Relaxed surfaces of Ca7AgCu6O12Cl4 (Amm2)

Miller indices refer to the conventional cell with roughly a = 5.4 Å, b = 5.4 Å, c = 27.6 Å. A slab's termination, or an adsorbate's site, needn't be the most stable one. Unless it was free, the lattice is the bulk crystal's, which may come from another functional.

A (001) slab (1 Ag, 7 Ca, 4 Cl, 6 Cu and 12 O atoms), relaxed in r2SCAN+rVV10 with the first 10 atoms held:
30
Lattice="5.3849 0 0 0 5.3846 0 0 0 26.772" pbc="T T F"
Ca 0 0 11.691
Ca 2.692 2.692 11.847
Cu 2.692 0 13.42
O 1.346 1.345 13.437
O 4.039 1.345 13.437
Cu 0 2.692 13.417
O 1.346 4.04 13.437
O 4.039 4.04 13.437
Ca 0 0 14.949
Ca 2.692 2.692 14.988
Cl 2.692 0 7.521
Cl 0 2.692 7.523
Ag 0 0 8.268
Ca 2.692 2.692 8.689
Cu 2.692 0 10.192
Cu 0 2.692 10.193
O 1.387 1.387 10.335
O 3.998 1.387 10.335
O 1.387 3.998 10.335
O 3.998 3.998 10.335
Cu 2.692 0 16.529
Cu 0 2.692 16.529
O 1.347 1.347 16.598
O 4.038 1.347 16.598
O 1.347 4.038 16.598
O 4.038 4.038 16.598
Ca 0 0 18.112
Ca 2.692 2.692 18.127
Cl 2.692 0 19.355
Cl 0 2.692 19.355

A (213) slab (5 Ag, 35 Ca, 20 Cl, 30 Cu and 60 O atoms, net moment 1.4 μB), relaxed in r2SCAN+rVV10 with the first 56 atoms held:
150
Lattice="12.0406 0 0 4.8164 14.3147 0 0 0 26.5599" pbc="T T F"
O 6.625 11.384 11.222
O 12.643 11.383 11.217
Cl 4.817 8.678 11.303
Cu 7.225 3.686 11.361
Ca 14.449 13.109 11.392
O 5.417 0.41 11.594
O 11.438 0.41 11.593
Ca 1.204 2.1 11.774
Cl 10.837 6.601 11.845
Cu 8.429 11.608 11.783
O 2.956 3.721 11.954
O 9.013 3.74 12.026
Ag 4.817 5.779 12.059
Cu 7.225 0.581 12.17
Ca 14.449 10.018 12.198
O 4.214 11.688 12.388
O 10.232 11.687 12.383
Cu 10.837 3.991 12.526
Cl 8.429 8.936 12.48
Ca 6.021 13.376 12.567
O 3.012 0.714 12.757
O 9.032 0.714 12.757
Ca 4.817 2.555 12.9
Cl 2.409 6.9 13.011
Cu 12.041 11.906 12.95
O 12.661 4.016 13.084
O 6.677 4.035 13.156
Cu 10.837 0.882 13.336
Ca 8.429 5.784 13.302
Ca 6.021 10.305 13.368
O 7.827 11.991 13.547
Cl 12.041 9.286 13.633
O 13.85 11.992 13.552
Cu 2.409 4.293 13.691
Ca 9.633 13.717 13.722
O 0.601 1.018 13.924
O 6.621 1.018 13.924
Ca 8.429 2.708 14.105
Cu 15.653 12.216 14.114
Cl 6.021 7.208 14.175
O 10.18 4.329 14.284
O 4.197 4.348 14.356
Ag 12.041 6.387 14.389
Cu 2.409 1.189 14.501
Ca 9.633 10.626 14.528
O 5.416 12.295 14.713
O 11.439 12.296 14.718
Cl 3.613 9.544 14.811
Cu 6.021 4.598 14.856
Ca 13.245 13.983 14.897
O 4.216 1.321 15.088
O 10.236 1.321 15.088
Ca 12.041 3.163 15.23
Cl 9.633 7.508 15.341
Cu 7.225 12.514 15.28
O 7.844 4.624 15.415
O 8.76 12.139 7.326
Cu 10.029 13.385 7.69
Cl 5.908 7.633 7.787
O 14.082 10.171 7.834
Ca 12.279 8.792 7.857
O 11.59 14.307 7.886
O 10.638 3.047 7.985
Ca 15.87 12.241 8.052
O 5.561 13.825 8.136
Cl 12.089 5.958 8.241
Cu 9.848 10.995 8.254
Ca 2.485 1.29 8.408
Cl 9.498 8.416 8.395
Cu 9.032 3.375 8.529
O 4.285 2.88 8.567
Cu 13.222 14.15 8.67
Ca 3.756 9.053 8.83
Ca 5.735 4.795 8.864
O 5.443 10.759 8.884
Cu 12.07 3.289 9.008
O 11.524 10.559 8.978
Ca 7.198 12.456 9.019
O 14.988 14.016 9.229
O 9.022 14.154 9.22
Ca 5.957 1.554 9.432
O 7.499 3.316 9.409
Cu 13.326 10.94 9.422
Ag 9.799 5.702 9.535
Cl 3.43 6.09 9.486
O 1.779 3.053 9.641
Cu 0.008 0.019 9.765
Ca 7.162 9.325 9.823
O 8.983 11.042 10.047
O 15.071 11.113 10.076
Cu 3.579 3.371 10.203
Cl 13.254 8.292 10.345
O 1.829 0.141 10.428
Ca 10.878 12.753 10.359
O 7.803 0.159 10.454
Cl 7.414 6.367 10.575
Cu 4.843 11.289 10.622
Ca 9.711 1.87 10.744
O 11.464 3.435 10.828
O 5.342 3.562 10.816
Cu 3.618 0.26 11.004
Ca 13.249 5.201 11.022
Ca 10.809 9.67 11.059
Ca 3.613 6.392 15.545
Cu 6.018 1.538 15.644
O 1.912 4.636 15.586
Ca 13.244 10.913 15.722
O 9.088 12.58 15.838
O 15.036 12.583 15.816
Cu 9.593 5.001 15.996
Cl 7.285 9.877 15.96
Ca 16.764 14.268 15.964
O 7.847 1.607 16.192
O 1.842 1.608 16.266
Cl 13.211 7.91 16.321
Ca 3.648 3.308 16.371
O 11.43 5.042 16.524
Cu 10.884 12.802 16.492
O 5.258 4.972 16.554
Cu 9.577 1.836 16.842
Ca 4.864 11.137 16.904
Cl 10.939 10.133 17.038
O 12.716 13.114 17.05
Cu 13.147 5.255 17.233
O 6.803 12.716 17.222
Ca 3.693 0.281 17.26
O 11.356 2.257 17.349
O 5.449 1.99 17.363
Ca 7.195 3.87 17.524
Cu 14.492 12.931 17.635
Ca 10.83 7.162 17.749
O 9.083 5.477 17.782
O 2.896 5.73 17.801
Ca 8.718 11.447 17.907
Cu 0.952 1.71 17.997
O 16.29 12.993 18.075
O 10.154 13.28 18.133
Ca 7.088 0.606 18.235
Cl 5.288 8.4 18.241
Cu 4.646 5.452 18.292
Cl 14.443 10.458 18.323
O 8.829 2.359 18.429
Ag 2.732 7.896 18.443
Ag 7.423 6.891 18.478
Ca 10.635 4.006 18.609
Cu 5.84 13.704 18.58
O 12.247 5.679 18.763
O 2.182 0.759 18.944
O 6.225 5.262 19.072
Cl 8.901 8.783 19.191

A (111) slab (3 Ag, 21 Ca, 12 Cl, 18 Cu and 36 O atoms, net moment 1.3 μB), relaxed in r2SCAN+rVV10 with the first 30 atoms held:
90
Lattice="7.6152 0 0 -1.9037 13.9816 0 0 0 25.9203" pbc="T T F"
O 0.003 3.934 11.291
Cu 1.904 3.86 11.282
O 3.804 3.934 11.293
Cu 5.711 3.866 11.283
Cl 5.711 6.548 11.652
Cl 1.904 6.596 11.658
Ag 5.711 9.517 12.06
Ca 1.904 9.822 12.102
O 0.057 11.463 12.327
O 3.75 11.463 12.328
Ca 5.711 12.818 12.513
Ca 1.904 12.972 12.535
O 1.902 0.565 12.75
O 5.712 0.565 12.752
Ca 0 2.064 12.957
Ca 3.807 2.102 12.962
O 1.904 3.675 13.175
O 5.71 3.674 13.181
Ca 0 5.229 13.392
Ca 3.807 5.245 13.394
Cl 0 8.42 13.831
Cl 3.807 8.416 13.83
Cu 0 11.09 14.198
Cu 3.807 11.089 14.197
O 1.904 11.212 14.156
O 5.71 11.196 14.27
O -0.001 0.306 14.636
Cu 1.903 0.287 14.634
O 3.808 0.306 14.638
Cu 5.711 0.29 14.635
O 3.811 4.28 7.547
Cu 1.905 4.529 7.523
Cu 5.709 4.478 7.527
O -0.004 4.295 7.551
Cl 1.907 7.088 7.8
Cl 5.708 7.217 7.844
Ag 1.894 9.961 8.521
Ca 5.713 10.189 8.627
O -0.093 11.809 8.569
O 3.903 11.817 8.572
Ca 1.903 13.251 8.832
Ca 5.713 13.422 8.871
O 1.904 0.999 8.993
O 5.711 1.005 8.995
Ca 3.801 2.618 9.175
Ca 0.006 2.665 9.192
O 1.904 4.195 9.439
O 5.712 4.213 9.432
Ca -0.005 5.837 9.492
Ca 3.811 5.814 9.498
Cl 0.014 8.864 10.133
Cl 3.788 8.871 10.129
Cu -0.006 11.607 10.442
Cu 3.817 11.606 10.44
O 5.711 11.695 10.428
O 1.907 11.695 10.483
Cu 1.906 0.79 10.849
O 3.808 0.779 10.847
Cu 5.709 0.793 10.85
O 0 0.769 10.859
O -0.012 3.374 15.049
Cu 1.9 3.331 15.053
Cu 5.693 3.36 15.08
O 3.799 3.457 15.066
Cl 5.79 6.121 15.45
Cl 1.864 6.115 15.454
Ca 5.705 9.228 15.656
O -0.036 10.973 16.048
O 3.863 10.96 16.063
Ca 1.919 12.161 16.361
O 1.9 0.016 16.487
O 5.715 0.034 16.489
Ca 5.712 12.318 16.451
Ca 0.007 1.489 16.725
Ca 3.804 1.485 16.732
O 1.899 3.143 16.927
O 5.677 3.238 16.978
Ca 0.002 4.63 17.009
Ca 3.68 4.764 17.072
Cu 3.809 9.979 17.707
Cu 0.031 10.156 17.741
O 5.764 10.264 17.755
Cl 4.293 7.535 17.97
O 1.895 10.142 18.048
Ag 1.63 8.049 18.392
Cu 0.007 13.723 18.377
Cu 3.804 13.733 18.38
O 1.905 13.772 18.393
O 5.714 13.835 18.416
Cl 1.371 5.728 19.036

A (113) slab (3 Ag, 21 Ca, 12 Cl, 18 Cu and 36 O atoms, net moment 2.2 μB), relaxed in r2SCAN+rVV10 with the first 32 atoms held:
90
Lattice="7.6152 0 0 1.9041 14.9827 0 0 0 25.5821" pbc="T T F"
O 3.806 13.575 11.03
O 7.616 13.575 11.032
Cl 1.904 4.704 11.492
Cl 5.711 4.659 11.473
Ca 3.807 0.026 11.622
Cu 3.807 9.865 11.56
Cu 7.615 9.864 11.56
O 5.712 9.993 11.551
Ca 1.904 14.973 11.608
O 1.903 9.949 11.658
O 1.904 1.495 12.225
O 5.71 1.493 12.23
Ag 5.711 7.429 12.616
Ca 1.904 7.715 12.733
Ca 7.615 2.944 12.825
Ca 3.807 2.96 12.832
O 1.903 12.85 12.79
Cu 3.807 12.831 12.784
O 5.712 12.849 12.792
Cu 7.615 12.834 12.785
O 3.75 9.245 13.365
O 7.673 9.246 13.364
Ca 5.711 10.51 13.886
Ca 1.904 10.654 13.945
Cu 1.903 0.705 13.961
Cu 5.711 0.699 13.959
O 3.81 0.769 13.987
O 7.612 0.768 13.988
Cl 3.807 5.919 14.052
Cl 7.615 5.923 14.054
O 3.808 12.123 14.552
O 7.614 12.124 14.55
O 5.709 0.1 7.642
Cl 1.908 4.083 7.69
O 5.702 10.617 7.796
O 1.9 10.957 7.941
Cl 5.723 6.253 7.96
Cu 3.808 10.836 8.015
Cu 7.597 10.872 7.994
Ca 4.031 1.408 8.109
Ca 7.389 1.404 8.108
O 1.902 1.117 8.508
O 5.713 3.068 8.68
Ag 1.898 8.989 9.114
Cu 7.618 14.253 9.238
O 1.896 14.314 9.346
Ca 4.003 4.558 9.351
Ca 7.428 4.553 9.355
Ca 5.728 8.986 9.368
O 5.721 14.328 9.353
Cu 3.805 14.46 9.367
O 3.909 10.75 9.895
O 7.516 10.69 9.874
Cu 1.903 1.966 10.311
Cl 3.642 7.341 10.349
Ca 1.906 11.997 10.266
Cu 5.711 2.224 10.408
O 3.793 2.31 10.383
O 7.629 2.31 10.386
Cl 7.763 7.322 10.392
Ca 5.712 12.13 10.391
Cl 5.614 3.27 15.047
Cl 1.973 3.251 15.126
Cu 7.575 8.357 15.083
O 1.855 8.458 15.084
O 5.679 8.332 15.224
Cu 3.776 8.546 15.205
Ca 5.706 13.417 15.213
Ca 1.912 13.51 15.23
O 1.897 0.082 15.754
O 5.716 0.099 15.763
Ca 5.904 6.052 16.12
Ca 3.803 1.366 16.23
Cu 3.803 11.14 16.173
O 5.729 11.245 16.181
O 1.907 11.342 16.207
Ca 7.606 1.507 16.311
Cu 7.638 11.331 16.316
Ag 1.592 5.805 16.465
O 7.526 7.561 16.806
O 3.777 9.475 16.944
Ca 1.668 9.011 17.361
Ca 5.909 9.191 17.421
Cu 3.798 14.348 17.547
Cu 7.621 14.321 17.544
O 1.905 14.526 17.548
O 5.707 14.455 17.519
Cl 7.427 4.062 17.671
Cl 3.754 6.509 17.765
O 7.661 10.434 17.865

A (013) slab (3 Ag, 21 Ca, 12 Cl, 18 Cu and 36 O atoms, net moment 0.8 μB), relaxed in r2SCAN+rVV10 with the first 34 atoms held:
90
Lattice="5.3849 0 0 0 16.0343 0 0 0 28.9748" pbc="T T F"
O 1.346 3.35 12.162
O 4.039 3.35 12.162
Ca 0 5.536 12.444
Cu 0 0.019 12.544
Cl 0 10.5 12.666
O 1.387 7.415 12.953
O 3.997 7.415 12.953
Ca 2.692 9.504 13.247
Cu 2.692 4.042 13.315
Ca 2.692 14.625 13.377
O 1.349 0.639 13.743
O 4.036 0.639 13.743
Cl 0 13.715 13.908
Cu 0 8.173 14.023
Ca 0 2.721 14.085
O 1.346 4.705 14.485
O 4.039 4.705 14.485
Ca 2.692 6.757 14.848
Cu 2.692 1.381 14.867
Cl 2.692 11.86 14.989
O 1.387 8.731 15.209
O 3.997 8.731 15.209
Ag 0 11.127 15.417
Cu 0 5.401 15.639
Ca 0 15.996 15.694
O 1.349 1.994 16.066
O 4.036 1.994 16.066
Cu 2.692 9.53 16.348
Cl 2.692 15.03 16.258
Ca 2.692 4.044 16.43
O 1.346 6.063 16.813
O 4.039 6.063 16.813
Ca 0 8.248 17.095
Cu 0 2.732 17.196
Cl 4.433 11.794 6.7
O 1.195 0.858 7.683
Ca 0.112 2.907 7.973
Cu 0.09 13.092 8.043
Cl 0.045 7.904 8.081
O 1.349 4.713 8.419
O 4.125 4.694 8.419
Ca 2.735 6.589 8.583
Cu 2.575 1.304 8.691
Ca 2.838 11.896 8.912
O 1.392 13.57 9.242
O 4.143 13.73 9.291
Cu 0.034 5.459 9.429
Ca 0.072 15.925 9.428
O 4.122 1.822 9.639
O 1.385 2.018 9.975
Cl 2.719 9.337 10.083
Ca 2.727 4.023 10.19
Cu 2.728 14.576 10.214
O 1.414 6.027 10.577
O 4.024 6.053 10.563
Ag 0.021 8.366 10.726
Cu 5.377 2.639 11.019
Ca 0.043 13.279 11.202
O 1.345 15.275 11.371
O 4.012 15.281 11.429
Cu 2.703 6.836 11.699
Cl 2.727 12.245 11.748
Ca 2.707 1.306 11.789
Cl 0.095 13.251 17.254
O 4.087 10.205 17.463
Ca 2.813 12.225 17.622
O 1.455 10.202 17.677
Cu 2.694 6.797 17.957
Ca 2.693 1.339 18.087
O 1.376 3.322 18.402
O 4.018 3.312 18.39
Cl 5.358 0.307 18.683
Ca 0.052 5.483 18.772
Cu 5.313 10.755 18.802
O 4.124 7.46 18.961
O 1.456 7.512 19.335
Cu 2.713 4.049 19.514
Ca 2.788 9.467 19.551
O 3.766 11.656 19.635
Ag 5.137 13.585 19.94
Cu 5.307 8.121 20.262
O 1.012 10.729 20.307
Ca 0.023 2.889 20.392
Cu 2.047 12.186 20.436
O 1.411 4.751 20.547
O 4.045 4.765 20.506
Cl 2.465 14.298 20.471
Cl 2.713 1.638 20.888
Ca 2.793 6.514 21.048
O 3.945 8.455 21.322

A (213) slab (5 Ag, 35 Ca, 20 Cl, 30 Cu and 60 O atoms, net moment 0.4 μB), relaxed in r2SCAN+rVV10 with the first 55 atoms held:
150
Lattice="12.0406 0 0 4.8164 14.3147 0 0 0 26.562" pbc="T T F"
Cu 1.205 2.097 11.222
Ca 10.837 7 11.188
Ca 8.429 11.521 11.254
O 10.235 13.206 11.433
O 16.258 13.207 11.438
Cl 14.449 10.502 11.519
Ca 7.225 0.618 11.608
Cu 4.817 5.509 11.577
O 3.009 2.233 11.81
O 9.03 2.233 11.81
Ca 10.837 3.923 11.991
Cu 6.021 13.431 12
Cl 8.429 8.424 12.061
O 12.589 5.544 12.17
O 6.605 5.563 12.242
Ag 14.449 7.602 12.275
Cu 4.817 2.404 12.387
Ca 12.041 11.841 12.414
O 7.824 13.51 12.599
O 13.847 13.511 12.604
Cu 8.429 5.814 12.742
Cl 6.021 10.759 12.697
Ca 10.837 0.884 12.783
O 6.624 2.537 12.974
O 12.645 2.537 12.974
Ca 2.409 4.378 13.116
Cl 12.041 8.723 13.227
Cu 9.633 13.729 13.166
O 10.253 5.839 13.301
O 4.269 5.858 13.372
Ca 6.021 7.608 13.518
Cu 8.429 2.705 13.553
Ca 15.653 12.128 13.584
Cl 9.633 11.109 13.85
O 5.419 13.814 13.763
O 11.442 13.815 13.768
Ca 2.409 1.225 13.938
Cu 12.041 6.117 13.907
O 4.214 2.841 14.14
O 10.234 2.841 14.14
Ca 6.021 4.531 14.321
Cu 13.245 14.039 14.33
Cl 3.613 9.031 14.391
O 7.773 6.152 14.501
O 13.83 6.171 14.572
Ag 9.633 8.21 14.606
Cu 12.041 3.012 14.717
Ca 7.225 12.449 14.745
O 9.031 14.119 14.935
O 15.049 14.118 14.93
Cl 13.245 11.367 15.027
Ca 6.021 1.492 15.113
Cu 3.613 6.421 15.072
O 1.808 3.145 15.304
O 7.828 3.145 15.304
O 10.374 4.615 7.634
O 6.373 13.925 7.587
Ag 11.655 6.246 7.748
Cl 12.777 8.42 7.775
Cu 2.78 0.899 7.934
O 4.488 5.474 7.886
Ca 9.99 10.572 8.047
O 4.339 1.818 8.136
Cl 3.699 9.679 8.073
O 11.694 12.109 8.067
Ca 13.445 14.105 8.226
O 10.342 1.307 8.371
Cu 6.081 5.177 8.535
Cl 9.451 7.766 8.453
Cu 7.48 12.78 8.49
Ca 11.876 3.167 8.558
O 13.597 5.054 8.627
O 7.765 4.636 8.724
Cl 7.175 10.295 8.703
Ca 3.142 6.922 8.764
Cu 5.965 1.662 8.936
Ca 13.446 10.962 8.982
O 15.071 12.646 9.113
Ca 12.022 0.017 9.232
Ca 3.445 3.702 9.157
Cu 9.523 4.971 9.231
O 9.199 12.325 9.175
O 7.748 1.467 9.448
O 1.75 1.804 9.371
Cu 10.934 12.778 9.662
Ag 7.335 7.14 9.925
Cu 9.611 1.816 10.002
O 11.334 5.055 9.987
O 5.364 4.56 10.075
Ca 4.81 11.215 10.065
O 6.597 12.917 10.269
O 12.656 12.908 10.324
Cu 13.175 5.314 10.399
Cl 11.053 9.971 10.48
Ca 3.637 0.375 10.569
O 11.437 2.003 10.649
O 5.432 1.803 10.742
O 2.948 5.593 10.839
Cl 5.004 8.109 10.751
Cu 14.474 13.144 10.839
Ca 7.302 3.693 10.861
O 9.07 5.312 11.038
Cl 7.159 9.353 15.386
Ca 9.624 5.003 15.459
O 5.412 6.442 15.616
Ca 13.272 8.287 15.606
Cu 4.842 14.266 15.578
O 11.512 6.494 15.671
Cu 3.597 3.345 15.85
O 7.821 0.125 16.016
Ca 10.854 12.765 15.958
O 1.87 0.024 16.079
Ca 9.531 1.836 16.189
Cl 4.788 11.634 16.244
Cu 7.203 6.767 16.265
O 5.378 3.466 16.394
O 11.461 3.446 16.471
Ca 13.271 5.13 16.632
Cu 3.661 0.301 16.717
O 2.847 6.872 16.848
Cl 10.903 9.456 16.844
Cu 7.143 3.625 17.075
Ca 14.45 13.069 17.088
O 8.976 6.976 17.226
Cl 8.545 11.871 17.22
O 5.492 0.618 17.258
Cu 10.837 6.877 17.437
O 11.647 0.189 17.499
Ca 1.282 2.099 17.489
Ag 4.903 8.829 17.47
O 3.033 3.818 17.576
O 8.953 4.085 17.592
Ca 4.742 5.609 17.639
Ca 8.151 9.076 17.818
Cu 7.268 0.433 17.869
O 6.534 7.257 18.006
Cu 10.622 3.61 18.232
Ca 6.342 13.249 18.175
O 9.075 0.619 18.257
O 12.371 6.444 18.336
Cu 13.743 7.613 18.286
Cl 14.631 9.596 18.315
O 2.926 0.779 18.367
Ca 4.665 2.407 18.448
Cl 12.094 12.387 18.445
O 6.301 4.172 18.696
Cu 10.685 1.26 18.798
Ca 7.945 5.653 18.855
O 11.844 2.62 19.171
Cl 6.329 10.584 19.316

A (215) slab (5 Ag, 35 Ca, 20 Cl, 30 Cu and 60 O atoms, net moment 2.1 μB), relaxed in r2SCAN+rVV10 with the first 57 atoms held:
150
Lattice="12.0406 0 0 0.0002 15.1032 0 0 0 25.9156" pbc="T T F"
Cl 4.817 9.761 10.924
Cu 8.429 12.73 10.947
Ca 1.204 6.25 11.137
Ca 9.633 2.998 11.238
O 5.436 4.47 11.195
O 11.493 4.499 11.262
O 1.808 1.156 11.381
O 7.828 1.156 11.381
Ca 6.021 14.597 11.448
O 4.214 12.903 11.531
O 10.232 12.901 11.527
Ca 2.409 11.223 11.602
Cu 7.225 4.837 11.751
Cl 10.837 7.792 11.78
Cu 3.612 1.412 11.927
Cl 8.429 10.197 12.047
Ag 4.817 7.013 12.118
Cu 0 13.204 12.053
O 2.956 4.964 12.332
Ca 1.204 3.334 12.405
O 9.013 4.993 12.4
Ca 9.633 0.009 12.537
O 5.417 1.637 12.487
O 11.438 1.637 12.486
O 1.809 13.382 12.634
O 7.827 13.38 12.63
Ca 6.021 11.687 12.713
Cu 10.837 5.318 12.855
Cl 2.409 8.268 12.886
Cu 7.225 1.894 13.03
Cl 0 10.721 13.133
Cu 3.613 13.69 13.155
Ca 8.429 7.21 13.346
Ca 4.817 3.958 13.447
O 0.62 5.429 13.403
O 6.677 5.459 13.471
O 3.012 2.116 13.59
O 9.032 2.116 13.59
Ca 1.204 0.454 13.656
O 5.416 13.86 13.735
O 11.439 13.862 13.74
Ca 9.633 12.183 13.81
Cu 2.409 5.797 13.96
Cl 6.021 8.752 13.988
Cu 10.837 2.372 14.136
Ag 0 7.973 14.327
Cl 3.613 11.157 14.256
Cu 7.225 14.164 14.262
O 10.18 5.924 14.541
Ca 8.429 4.294 14.613
O 4.197 5.953 14.608
Ca 4.817 0.969 14.745
O 0.601 2.597 14.695
O 6.621 2.597 14.695
O 3.011 14.34 14.838
O 9.034 14.342 14.843
Ca 1.205 12.647 14.921
Cu 11.158 11.267 7.498
O 0.108 12.808 7.524
Cl 6.079 8.502 7.571
Cu 1.463 14.114 7.747
Cl 9.902 9.552 7.852
Ag 2.19 4.89 7.963
O 7.884 5.716 7.951
O 3.024 15.039 7.968
Ca 10.899 1.497 8.102
O 0.64 2.994 8.076
Ag 9.694 6.859 8.068
O 9.164 14.863 8.118
Ca 7.417 13.302 8.226
O 5.67 11.586 8.297
Cl 0.067 6.512 8.418
Ca 3.997 10.022 8.352
Cu 4.729 15.03 8.639
Cu 1.353 11.837 8.663
Cu 8.923 4.562 8.789
Ca 2.437 1.992 9.046
O 4.252 3.615 9.049
Ca 5.969 5.576 9.049
O 0.533 0.139 9.137
O 6.526 0.109 9.125
O 10.29 3.392 9.076
Cl 3.473 6.924 9.325
O 9.019 11.964 9.348
Ca 10.777 13.666 9.284
Ca 7.274 10.246 9.394
O 3.111 11.912 9.369
Cl 1.243 9.582 9.451
Cu 12.03 3.859 9.561
Cu 8.424 0.486 9.665
Cu 4.893 12.341 9.806
O 7.688 3.98 10.098
Ca 5.965 2.38 10.183
O 1.759 4.043 10.234
O 4.191 0.674 10.328
O 10.242 0.713 10.299
Ca 2.411 14.134 10.394
O 0.543 12.401 10.467
O 6.639 12.456 10.49
Ca 10.817 10.689 10.58
Cu 3.625 4.337 10.652
Cl 7.226 7.413 10.728
Cu 12.038 0.913 10.823
Cl 9.535 9.376 14.933
Cu 5.983 6.364 15.044
Cu 2.415 2.888 15.194
Ca 3.601 8.222 15.29
Cu 10.865 14.656 15.369
Cl 7.12 11.668 15.469
O 7.828 6.416 15.555
O 1.89 6.523 15.595
O 4.24 3.078 15.728
Ca 0.004 5.002 15.743
O 10.179 3.026 15.751
O 0.651 14.761 15.847
O 6.575 14.733 15.908
Ca 4.737 13.226 16
Ca 8.458 1.41 16.061
Cu 9.573 6.757 16.175
Cu 5.989 3.355 16.377
Cu 2.414 0.047 16.512
Cl 1.32 9.574 16.52
Cl 11.004 12.052 16.483
O 5.221 7.057 16.748
O 11.334 7.253 16.677
O 1.89 3.625 16.786
Ca 3.56 5.289 16.789
Ag 7.265 9.063 16.819
O 7.761 3.826 16.863
O 4.254 0.381 17.01
Ca 0.021 2.165 17.009
O 10.393 0.136 17.073
Cu 1.116 7.24 17.228
Ca 8.562 13.642 17.19
Cu 9.557 3.88 17.369
Ca 10.419 9.203 17.475
Cl 2.435 12.615 17.548
Cu 6.034 0.385 17.557
O 8.833 7.56 17.647
Ca 7.039 5.88 17.685
O 11.209 4.145 17.825
Ca 3.471 2.324 17.922
O 5.249 4.103 17.873
O 1.627 0.861 18.036
Cu 4.073 8.015 18.048
Cl 5.109 9.911 17.975
Ca 0.207 14.232 18.001
O 7.698 0.408 18.071
O 2.653 6.931 18.205
Cl 8.77 11.154 18.67

A (124) slab (5 Ag, 35 Ca, 20 Cl, 30 Cu and 60 O atoms, net moment 1 μB), relaxed in r2SCAN+rVV10 with the first 60 atoms held:
150
Lattice="12.0409 0 0 3.6125 14.6649 0 0 0 26.1416" pbc="T T F"
Cl 4.816 5.853 10.923
Ca 8.428 2.431 11.008
O 4.211 0.736 11.056
O 10.233 0.735 11.058
Ca 3.612 13.667 11.09
Ag 10.836 6.651 11.201
Ca 7.224 10.342 11.209
O 5.417 12.041 11.161
O 11.439 12.04 11.164
O 2.991 8.687 11.329
O 8.975 8.711 11.261
Cl 2.408 3.471 11.37
Cu 6.02 0.473 11.602
Cu 13.245 11.827 11.725
Cu 4.816 8.398 11.808
Ca 12.04 2.019 12.14
Cl 8.428 5.454 12.059
O 1.807 0.341 12.191
O 7.829 0.34 12.193
Ca 7.224 13.308 12.24
Ca 10.836 9.798 12.295
O 3.009 11.645 12.298
O 9.031 11.644 12.301
Ca 2.408 6.547 12.439
O 6.641 8.327 12.363
O 12.698 8.304 12.431
Cl 6.02 3.03 12.491
Cu 9.632 0.072 12.737
Cu 8.428 8.002 12.945
Cu 4.816 11.429 12.862
Cl 12.04 5.062 13.198
Ca 3.612 1.64 13.282
O 9.029 14.609 13.333
O 15.048 14.61 13.33
O 6.623 11.249 13.438
O 12.642 11.25 13.436
Ca 10.836 12.876 13.365
Ag 6.02 5.86 13.475
O 4.159 7.92 13.535
Ca 2.408 9.551 13.484
Cl 9.632 2.68 13.644
O 10.215 7.896 13.603
Cu 4.816 14.347 13.876
Cu 8.428 11.036 14
Cu 12.04 7.607 14.083
Cl 3.612 4.663 14.334
Ca 7.224 1.228 14.414
Ca 14.449 12.517 14.515
O 6.625 14.214 14.468
O 12.644 14.215 14.465
O 13.865 7.536 14.638
Ca 6.02 9.007 14.569
O 4.215 10.854 14.575
O 10.234 10.854 14.573
Ca 9.632 5.756 14.714
O 7.881 7.513 14.706
Cl 1.204 2.239 14.766
Cu 8.428 13.946 15.012
Cu 12.04 10.638 15.136
Cu 3.612 7.211 15.219
Cl 11.117 5.767 6.992
Cl 3.396 4.367 7.503
Cl 5.98 7.289 7.498
Ca 1.508 0.272 7.69
O 5.704 1.634 7.65
Ca 9.931 3.446 7.72
O 11.727 2.036 7.77
O 12.847 13.145 7.84
O 6.836 13.325 7.779
O 10.415 9.834 8.021
Ca 8.499 11.389 7.977
Ca 12.018 8.131 8.096
Cu 7.358 1.537 8.198
Cu 6.044 9.297 8.362
O 5.377 10.926 8.367
Cu 14.498 13.091 8.383
Ag 3.742 6.743 8.648
O 9.127 1.668 8.824
Ca 12.044 11.281 8.849
Ca 8.44 14.54 8.823
O 2.951 1.561 8.86
Ca 1.274 3.315 8.871
O 4.205 13.325 8.871
Cl 7.499 4.405 8.953
O 7.926 9.435 9.037
O 13.638 9.508 9.013
O 10.133 12.796 8.958
Cu 5.969 12.504 9.238
Cu 10.939 1.268 9.3
Ca 4.884 2.91 9.343
Cu 9.679 9.177 9.577
Cl 13.422 6.227 9.669
Ca 3.59 10.503 9.934
Ca 12.049 14.117 9.853
O 6.696 1.15 9.971
O 0.615 1.258 10.054
O 7.841 12.341 10.057
O 13.909 12.388 10.076
Ca 7.18 7.309 10.235
O 11.4 8.716 10.208
O 5.458 8.979 10.199
Cl 10.874 4.002 10.269
Cu 2.42 0.923 10.5
Cu 9.62 12.227 10.614
Cu 13.236 8.814 10.691
Cl 7.209 4.216 15.35
O 4.226 13.788 15.542
O 10.27 13.883 15.546
Ag 13.102 4.982 15.634
Ca 5.917 12.041 15.576
Ca 10.826 0.814 15.666
O 11.407 7.085 15.745
Ca 9.653 8.722 15.678
O 7.872 10.465 15.705
O 13.813 10.454 15.706
O 5.415 7.078 15.818
Cl 4.793 1.938 16.206
Cu 12.111 13.55 16.199
Cu 3.569 10.228 16.323
Cu 7.19 6.93 16.416
Ca 9.646 11.853 16.564
Ca 2.41 0.352 16.694
Cl 10.752 4.054 16.777
Ca 4.902 4.962 16.775
Ca 13.249 8.234 16.815
O 5.421 9.815 16.764
O 13.955 13.243 16.759
O 9.018 6.866 16.944
O 8.033 13.527 16.939
O 3.097 6.582 17.004
Cl 8.385 1.595 17.128
O 11.437 9.89 17.055
Cu 3.715 13.271 17.343
Cu 10.796 6.535 17.496
Cu 7.092 10.078 17.468
O 5.542 13.042 17.745
Ca 9.944 14.654 17.701
Ag 8.273 4.712 17.81
Ca 13.15 11.346 17.808
O 11.319 12.873 17.771
Ca 4.662 8.013 17.921
O 2.849 9.578 17.9
O 6.42 6.252 17.954
Cl 12.187 0.999 18.11
Cu 1.819 5.609 18.105
Cu 7.166 12.341 18.221
O 12.42 6.661 18.322
Cu 10.032 10.022 18.281
Cl 3.121 3.933 18.65
O 8.395 10.876 18.551
